Relaxed surfaces of Ru3Ta2 (I4/mmm)

Miller indices refer to the conventional cell with roughly a = 3.2 Å, c = 15.3 Å. A slab's termination, or an adsorbate's site, needn't be the most stable one. Unless it was free, the lattice is the bulk crystal's, which may come from another functional.

A (001) slab (6 Ru and 4 Ta atoms), relaxed in RPBE:
10
Lattice="3.2 0 0 0 3.2 0 0 0 28.7262" pbc="T T F"
Ru 0 0 7.505
Ta 1.6 1.6 8.767
Ru 0 0 10.432
Ta 1.6 1.6 12.092
Ru 0 0 13.401
Ru 1.6 1.6 15.325
Ta 0 0 16.635
Ru 1.6 1.6 18.294
Ta 0 0 19.96
Ru 1.6 1.6 21.221

A (001) slab with H added as an adsorbate (1 H, 24 Ru and 16 Ta atoms), relaxed in RPBE with the first 20 atoms held:
41
Lattice="6.3999 0 0 0 6.3999 0 0 0 28.7262" pbc="T T F"
Ru 0 0 6.255
Ru 3.2 0 6.255
Ru 0 3.2 6.255
Ru 3.2 3.2 6.255
Ta 1.6 1.6 7.517
Ta 4.8 1.6 7.517
Ta 1.6 4.8 7.517
Ta 4.8 4.8 7.517
Ru 0 0 9.182
Ru 3.2 0 9.182
Ru 0 3.2 9.182
Ru 3.2 3.2 9.182
Ta 1.6 1.6 10.842
Ta 4.8 1.6 10.842
Ta 1.6 4.8 10.842
Ta 4.8 4.8 10.842
Ru 0 0 12.151
Ru 3.2 0 12.151
Ru 0 3.2 12.151
Ru 3.2 3.2 12.151
Ru 1.6 1.6 14.055
Ru 4.8 1.6 14.082
Ru 1.6 4.8 14.082
Ru 4.8 4.8 14.08
Ta 0.001 0.001 15.389
Ta 3.199 0.001 15.389
Ta 0.001 3.199 15.389
Ta 3.199 3.199 15.389
Ru 1.6 1.6 17.027
Ru 4.8 1.6 17.057
Ru 1.6 4.8 17.057
Ru 4.8 4.8 17.058
Ta 0.01 0.01 18.72
Ta 3.19 0.01 18.72
Ta 0.01 3.19 18.72
Ta 3.19 3.19 18.72
Ru 1.6 1.6 20.039
Ru 4.8 1.6 20.002
Ru 1.6 4.8 20.002
Ru 4.8 4.8 19.988
H 1.6 1.6 21.692

A (001) slab with H added as an adsorbate (1 H, 24 Ru and 16 Ta atoms), relaxed in RPBE with the first 20 atoms held:
41
Lattice="6.3999 0 0 0 6.3999 0 0 0 28.7262" pbc="T T F"
Ru 0 0 6.255
Ru 3.2 0 6.255
Ru 0 3.2 6.255
Ru 3.2 3.2 6.255
Ta 1.6 1.6 7.517
Ta 4.8 1.6 7.517
Ta 1.6 4.8 7.517
Ta 4.8 4.8 7.517
Ru 0 0 9.182
Ru 3.2 0 9.182
Ru 0 3.2 9.182
Ru 3.2 3.2 9.182
Ta 1.6 1.6 10.842
Ta 4.8 1.6 10.842
Ta 1.6 4.8 10.842
Ta 4.8 4.8 10.842
Ru 0 0 12.151
Ru 3.2 0 12.151
Ru 0 3.2 12.151
Ru 3.2 3.2 12.151
Ru 1.6 1.603 14.082
Ru 4.8 1.606 14.074
Ru 1.6 4.797 14.082
Ru 4.8 4.794 14.074
Ta 3.203 0 15.38
Ta 6.397 0 15.38
Ta 3.201 3.2 15.398
Ta 6.399 3.2 15.398
Ru 1.6 1.617 17.053
Ru 4.8 1.624 17.05
Ru 1.6 4.783 17.053
Ru 4.8 4.776 17.05
Ta 0.011 0 18.664
Ta 3.189 0 18.664
Ta 3.219 3.2 18.761
Ta 6.381 3.2 18.761
Ru 4.8 1.463 20.015
Ru 1.6 1.579 19.992
Ru 1.6 4.821 19.992
Ru 4.8 4.937 20.015
H 4.8 0 21.245
